Relaxed surfaces of Bi3Te2Se2 (C2/m)

Miller indices refer to the conventional cell with roughly a = 14.3 Å, b = 4.4 Å, c = 7.7 Å, beta = 95.1°. A slab's termination, or an adsorbate's site, needn't be the most stable one. Unless it was free, the lattice is the bulk crystal's, which may come from another functional.

A (510) slab (15 Bi, 10 Se and 10 Te atoms), relaxed in r2SCAN+rVV10:
35
Lattice="7.4432 0 0 0.5411 12.9745 0 0 0 27.3544" pbc="T T F"
Bi 6.622 5.21 7.783
Te 4.069 10.436 7.994
Se 1.708 4.979 8.679
Bi 0.37 2.612 8.958
Se 7.74 12.225 9.296
Bi 6.421 9.543 9.552
Te 5.412 6.554 10.048
Te 3.452 1.167 10.301
Bi 2.711 11.377 10.352
Se 1.661 8.515 11.121
Bi 0.631 5.989 11.417
Se 7.145 2.911 11.588
Bi 5.993 0.04 11.884
Te 5.319 10.188 12.195
Te 3.356 4.807 12.777
Bi 2.221 2.029 12.87
Se 1.505 12.128 13.354
Bi 0.541 9.345 13.677
Se 7.021 6.562 14
Bi 5.763 3.687 14.484
Te 4.628 0.909 14.577
Te 3.207 8.503 15.159
Bi 1.991 5.676 15.47
Se 0.839 2.805 15.767
Bi 7.894 12.702 15.937
Se 6.865 10.175 16.233
Bi 5.814 7.314 17.003
Te 4.533 4.549 17.053
Te 3.113 12.137 17.307
Bi 2.104 9.148 17.803
Se 0.786 6.466 18.059
Bi 0.171 3.105 18.396
Se 6.276 0.737 18.675
Te 4.457 8.254 19.36
Bi 1.363 0.506 19.571

A (001) slab (6 Bi, 4 Se and 4 Te atoms), relaxed in r2SCAN+rVV10:
14
Lattice="4.3399 0 0 -2.1699 7.1354 0 0 0 27.6122" pbc="T T F"
Te 2.169 5.796 7.193
Bi 0.001 4.01 8.174
Se 2.168 1.945 9.374
Bi -0.001 0.08 10.03
Se 0 5.233 10.723
Bi 2.169 3.307 11.933
Te 0.001 1.434 12.942
Te 2.169 5.137 14.67
Bi 0.001 3.264 15.679
Se 2.17 1.338 16.89
Bi 2.171 6.491 17.582
Se 0.002 4.626 18.238
Bi 2.169 2.561 19.438
Te 0.001 0.775 20.42

A (201) slab (9 Bi, 6 Se and 6 Te atoms), relaxed in r2SCAN+rVV10:
21
Lattice="4.3399 0 0 -2.1699 10.6944 0 0 0 28.1228" pbc="T T F"
Te 2.17 5.126 7.438
Bi 0 7.122 7.99
Se 2.17 9.35 8.351
Bi 2.17 0.372 9.056
Se 0 2.36 9.977
Bi 2.17 4.427 10.471
Te 0 6.554 10.999
Te 0 10.214 12.013
Bi 0 1.48 12.766
Se 2.17 3.674 13.356
Bi 0 5.557 14.061
Se 2.17 7.44 14.767
Bi 0 9.634 15.357
Te 0 0.9 16.109
Te 0 4.56 17.124
Bi 2.17 6.687 17.652
Se 0 8.754 18.146
Bi 0 0.048 19.067
Se 2.17 1.764 19.772
Bi 0 3.992 20.133
Te 2.17 5.988 20.685

A (311) slab (12 Bi, 8 Se and 8 Te atoms), relaxed in r2SCAN+rVV10:
28
Lattice="8.6161 0 0 -2.8115 9.2405 0 0 0 25.86" pbc="T T F"
Bi -0.402 7.206 7.668
Te 6.238 1.72 7.888
Se 1.833 1.807 8.031
Bi 1.252 4.672 8.719
Te 5.863 7.173 9.336
Se 1.506 7.43 9.532
Bi 4.022 1.361 9.717
Bi -0.276 0.958 9.845
Se -0.307 4.016 10.827
Te 4.026 4.156 10.845
Bi -0.612 6.96 11.699
Te 6.199 0.399 12.18
Se 1.944 0.496 12.209
Bi 1.901 3.618 12.838
Bi 6.089 3.23 13.022
Te 1.792 6.449 13.68
Se 6.047 6.353 13.65
Bi 5.791 9.129 14.161
Te 3.964 2.692 15.015
Se -0.319 2.832 15.033
Bi -0.35 5.891 16.015
Bi 3.969 5.487 16.143
Se 3.673 8.659 16.328
Te -0.684 8.915 16.524
Bi 6.738 2.176 17.141
Se 6.158 5.041 17.829
Te 1.752 5.128 17.972
Bi 5.581 8.883 18.192

A (51-1) slab (30 Bi, 20 Se and 20 Te atoms), relaxed in r2SCAN+rVV10:
70
Lattice="11.8591 0 0 3.8995 16.7851 0 0 0 26.006" pbc="T T F"
Bi 4.543 16.018 7.459
Te 11.113 6.45 7.732
Te 13.444 14.856 7.673
Se 10.095 2.239 7.914
Se 11.994 10.585 7.907
Bi 9.818 9.059 8.334
Bi 8.015 0.588 8.442
Bi 8.549 4.847 8.555
Bi 10.567 13.34 8.586
Te 8.87 15.77 8.762
Te 6.858 7.326 8.889
Se 8.139 11.687 8.99
Se 6.084 3.181 9.092
Bi 6.377 14.248 9.206
Bi 4.66 5.588 9.559
Te 1.708 3.658 9.924
Te 3.67 12.095 9.943
Se 4.509 16.274 10.096
Se 2.574 7.853 10.193
Bi 12.194 6.237 10.526
Bi 12.81 10.386 10.616
Bi 10.952 2.172 10.665
Bi 13.917 14.557 10.656
Se 8.473 0.453 11.138
Se 10.395 8.843 11.124
Te 9.334 4.64 11.381
Te 11.188 12.957 11.431
Bi 8.556 11.24 11.605
Bi 6.647 2.787 11.823
Te 4.192 0.959 12.231
Se 5.069 5.15 12.338
Te 5.923 9.264 12.273
Se 6.838 13.398 12.5
Bi 4.513 11.83 12.753
Bi 2.611 3.393 12.931
Bi 3.291 7.797 13.075
Bi 5.288 16.145 13.253
Se 14.822 14.577 13.506
Te 11.837 1.926 13.733
Se 12.692 6.039 13.668
Te 13.568 10.231 13.775
Bi 11.113 8.403 14.183
Bi 13.104 16.735 14.401
Te 8.427 6.55 14.625
Te 10.472 15.017 14.575
Se 7.366 2.346 14.882
Se 9.288 10.736 14.868
Bi 6.809 9.018 15.341
Bi 4.951 0.804 15.39
Bi 7.743 13.418 15.35
Bi 5.567 4.953 15.48
Se 3.328 3.336 15.813
Se 5.293 11.7 15.91
Te 4.193 7.531 16.082
Te 6.132 15.88 16.063
Bi 13.1 5.601 16.447
Bi 3.425 13.727 16.8
Se 11.677 8.008 16.914
Se 13.522 16.287 17.016
Te 10.902 3.863 17.117
Te 12.791 12.205 17.243
Bi 11.093 14.635 17.42
Bi 9.212 6.342 17.451
Bi 9.746 10.601 17.564
Bi 7.943 2.13 17.672
Se 5.767 0.604 18.099
Se 7.665 8.951 18.092
Te 6.648 4.74 18.274
Te 8.217 13.118 18.333
Bi 5.258 11.956 18.547

A (40-1) slab (24 Bi, 16 Se and 16 Te atoms), relaxed in r2SCAN+rVV10:
56
Lattice="8.6798 0 0 2.1699 16.0128 0 0 0 27.6888" pbc="T T F"
Te 6.533 12.426 7.486
Te 2.119 12.568 7.462
Bi 0.081 0.053 7.609
Bi 7.024 9.244 8.046
Bi 1.602 9.35 8.107
Se 6.583 6.43 8.46
Se 2.056 6.508 8.457
Se 8.838 15.723 9.248
Se 4.233 15.578 9.319
Bi 4.333 12.642 9.466
Bi 8.673 12.865 9.498
Bi 4.318 6.703 10.196
Te 4.274 9.597 10.274
Bi 8.678 6.407 10.36
Te 8.603 9.61 10.459
Te 4.336 3.296 10.812
Te 8.687 3.274 10.787
Bi 8.679 0.049 11.444
Bi 4.366 0.222 11.541
Se 6.534 13.259 11.822
Se 2.137 13.211 11.858
Se 2.165 6.551 12.58
Se 6.505 6.559 12.593
Bi 2.175 3.785 12.921
Bi 6.504 3.785 12.882
Te 2.211 0.441 13.579
Te 6.488 0.494 13.608
Bi 8.642 13.353 13.836
Bi 4.377 13.32 13.853
Te 4.362 10.166 14.08
Te 8.638 10.218 14.109
Bi 4.346 6.875 14.807
Bi 8.675 6.874 14.767
Se 4.345 4.1 15.096
Se 8.685 4.109 15.109
Se 2.203 13.462 15.831
Se 6.485 13.414 15.867
Bi 6.484 10.437 16.147
Bi 2.171 10.611 16.244
Te 2.163 7.386 16.902
Te 6.514 7.364 16.876
Te 2.246 1.05 17.23
Bi 2.172 4.253 17.329
Te 6.576 1.062 17.414
Bi 6.531 3.956 17.493
Bi 4.346 13.808 18.191
Bi 8.686 14.031 18.223
Se 4.182 10.95 18.441
Se 8.786 11.095 18.37
Se 4.267 4.23 19.228
Se 8.793 4.152 19.232
Bi 0.567 1.31 19.581
Bi 3.825 1.416 19.643
Bi 2.089 10.607 20.079
Te 2.221 14.105 20.227
Te 6.487 14.247 20.202

A (403) slab (18 Bi, 12 Se and 12 Te atoms), relaxed in r2SCAN+rVV10:
42
Lattice="4.3399 0 0 -2.1699 26.9845 0 0 0 25.7368" pbc="T T F"
Se 2.17 23.629 7.482
Te 2.17 19.355 7.583
Bi 0 21.446 7.857
Bi 0 25.473 7.917
Se 0 0.57 8.45
Bi 2.17 2.689 8.662
Te 0 4.895 8.698
Te 0 8.951 9.159
Bi 2.17 10.978 9.356
Se 0 13.241 9.669
Bi 2.17 14.971 10.012
Se 0 17.177 10.549
Bi 2.17 19.191 10.657
Te 0 21.435 10.813
Te 0 25.14 10.955
Bi 0 0.193 11.392
Se 2.17 2.481 11.39
Bi 0 4.655 11.636
Se 2.17 6.52 12.042
Bi 0 8.805 12.281
Te 2.17 10.897 12.557
Te 2.17 14.683 13.179
Bi 0 16.774 13.456
Se 2.17 19.06 13.695
Bi 0 20.925 14.101
Se 2.17 23.098 14.347
Bi 0 25.387 14.345
Te 0 0.439 14.782
Te 0 4.144 14.924
Bi 2.17 6.389 15.08
Se 0 8.403 15.188
Bi 2.17 10.609 15.725
Se 0 12.338 16.068
Bi 2.17 14.602 16.381
Te 0 16.628 16.577
Te 0 20.685 17.039
Bi 2.17 22.89 17.075
Se 0 25.009 17.287
Bi 0 0.107 17.82
Bi 0 4.133 17.88
Te 2.17 6.224 18.154
Se 2.17 1.951 18.255

A (11-1) slab (24 Bi, 16 Se and 16 Te atoms), relaxed in r2SCAN+rVV10 with the first 22 atoms held:
56
Lattice="8.6161 0 0 3.1209 14.5859 0 0 0 28.1069" pbc="T T F"
Te 8.429 2.754 11.871
Se 4.017 2.919 11.896
Te 9.99 10.047 11.871
Se 5.577 10.212 11.896
Bi 1.903 4.768 12.743
Bi 6.215 4.995 12.69
Bi 3.464 12.061 12.743
Bi 7.776 12.288 12.69
Se 4.101 6.844 13.537
Se 5.662 14.137 13.537
Te 8.305 7.009 13.562
Te 9.866 14.302 13.562
Bi 4.372 1.647 14.545
Bi 5.932 8.94 14.545
Te 1.999 3.578 15.529
Te 3.56 10.871 15.529
Se 6.203 3.743 15.554
Se 7.763 11.036 15.554
Bi 8.401 5.819 16.347
Bi 9.962 13.112 16.347
Bi 4.089 5.592 16.401
Bi 5.65 12.885 16.401
Te 8.25 10.939 6.469
Bi 2.337 6.484 7.553
Bi 4.103 12.815 7.588
Te 6.068 2.447 7.894
Se 3.566 8.881 8.006
Se 1.862 2.26 8.271
Bi 10.359 11 8.492
Bi 6.391 11.067 8.729
Bi 4.084 4.286 9.043
Bi 8.299 3.843 9.084
Te 7.685 13.471 9.863
Te 6.151 6.35 9.991
Se 3.278 13.614 10.02
Se 1.542 6.377 10.116
Bi 2.194 0.822 10.647
Bi 3.672 8.165 10.921
Te 0.296 0.566 17.194
Se 6.235 7.582 17.246
Te 1.858 7.856 17.198
Se 4.683 0.3 17.261
Bi 6.587 2.682 18.405
Bi 8.134 9.984 18.409
Te 4.082 4.367 19.131
Se 8.382 4.581 19.067
Se 9.942 11.873 19.061
Te 5.65 11.658 19.161
Bi 6.154 6.635 19.896
Bi 7.708 13.924 19.887
Bi 1.855 6.881 19.989
Bi 3.416 14.185 19.991
Se 6.773 1.205 20.788
Se 8.327 8.489 20.785
Te 2.513 1.198 20.878
Te 4.071 8.487 20.879

A (10-1) slab (12 Bi, 8 Se and 8 Te atoms), relaxed in r2SCAN+rVV10:
28
Lattice="4.3399 0 0 0 15.5867 0 0 0 28.3067" pbc="T T F"
Te 0 13.016 7.253
Se 2.17 1.171 7.518
Bi 0 0.008 8.919
Bi 2.17 3.605 9.04
Bi 2.17 11.962 9.057
Te 2.17 6.561 10.528
Se 2.17 14.151 10.708
Te 0 2.649 10.781
Se 0 10.648 10.966
Bi 0 5.588 12.375
Bi 2.17 9.342 12.418
Bi 0 13.092 12.626
Te 0 0.544 13.967
Se 0 7.958 13.957
Se 2.17 4.391 14.35
Te 2.17 11.806 14.34
Bi 2.17 14.845 15.681
Bi 0 3.008 15.888
Bi 2.17 6.761 15.932
Se 2.17 1.702 17.341
Te 2.17 9.701 17.526
Se 0 13.785 17.598
Te 0 5.788 17.779
Bi 0 0.387 19.25
Bi 0 8.745 19.267
Bi 2.17 12.341 19.388
Se 0 11.179 20.789
Te 2.17 14.921 21.053

A (31-1) slab (12 Bi, 8 Se and 8 Te atoms), relaxed in r2SCAN+rVV10:
28
Lattice="8.6161 0 0 3.7465 8.9026 0 0 0 23.6554" pbc="T T F"
Bi 1.823 2.646 7.216
Te 3.984 4.6 7.261
Bi 10.155 6.946 7.326
Se 8.383 4.482 7.379
Te 7.874 8.866 7.449
Se 8.322 0.19 7.516
Bi 6.154 2.067 7.508
Se 10.487 6.67 10.149
Se 1.817 2.374 10.166
Te 6.127 6.864 10.197
Bi 8.313 4.449 10.294
Bi 4.026 4.748 10.331
Bi 0.053 0.107 10.375
Te 6.195 2.291 10.439
Te 8.354 8.865 13.217
Bi 2.133 2.147 13.281
Bi 10.523 6.408 13.324
Bi 6.236 6.707 13.362
Te 8.421 4.292 13.458
Se 4.061 4.486 13.507
Se 4.115 8.782 13.49
Bi 4.648 0.187 16.148
Se 2.48 2.064 16.14
Te 6.675 2.29 16.206
Bi 4.393 4.21 16.329
Se 6.165 6.674 16.276
Te 10.564 6.556 16.394
Bi 4.11 8.51 16.439

A (203) slab (24 Bi, 16 Se and 16 Te atoms), relaxed in r2SCAN+rVV10:
56
Lattice="4.3399 0 0 -2.1699 23.1903 0 0 0 32.2381" pbc="T T F"
Te 2.176 22.966 7.619
Bi 0.006 20.825 7.935
Se 2.177 14.602 8.011
Bi 0.005 16.469 8.101
Se 2.177 18.655 8.146
Bi 0.004 12.406 8.539
Te 2.175 10.335 8.753
Te 2.174 6.191 9.398
Bi 0.005 4.193 9.803
Bi 0.005 0.041 10.628
Se 2.174 1.957 10.564
Se 0.006 21.082 10.682
Te 0.006 16.758 11.14
Bi 2.175 18.858 11.069
Te 0.002 13.023 11.497
Bi 2.173 10.922 11.855
Se 0.002 8.733 12.355
Bi 2.173 6.717 12.485
Se 0.004 4.692 12.625
Bi 2.173 2.567 13.434
Te 0.004 0.499 13.884
Te 2.17 19.856 14.237
Bi 0.001 17.773 14.4
Se 2.172 11.489 14.741
Bi 0 13.596 14.84
Se 2.17 15.545 14.889
Bi 0 9.32 15.206
Te 2.172 7.209 15.664
Te 2.168 3.401 16.574
Bi 0 1.29 17.032
Se 0 18.255 17.349
Bi 2.17 20.204 17.398
Se -0.002 22.311 17.497
Bi 2.169 16.027 17.838
Te 0 13.944 18.001
Te -0.004 10.111 18.354
Bi 2.167 8.043 18.804
Se -0.004 5.918 19.613
Bi 2.167 3.893 19.753
Se -0.002 1.877 19.883
Bi -0.003 22.878 20.383
Te 2.168 20.777 20.741
Te 2.164 17.042 21.098
Bi -0.005 14.943 21.169
Bi -0.005 10.569 21.61
Se 2.164 12.719 21.556
Se 2.166 8.653 21.674
Bi -0.005 6.418 22.435
Te 2.166 4.419 22.841
Te 2.164 0.275 23.485
Bi 2.166 21.394 23.699
Se -0.007 15.146 24.092
Bi 2.165 17.331 24.137
Se -0.007 19.199 24.227
Bi 2.164 12.975 24.303
Te -0.006 10.834 24.62
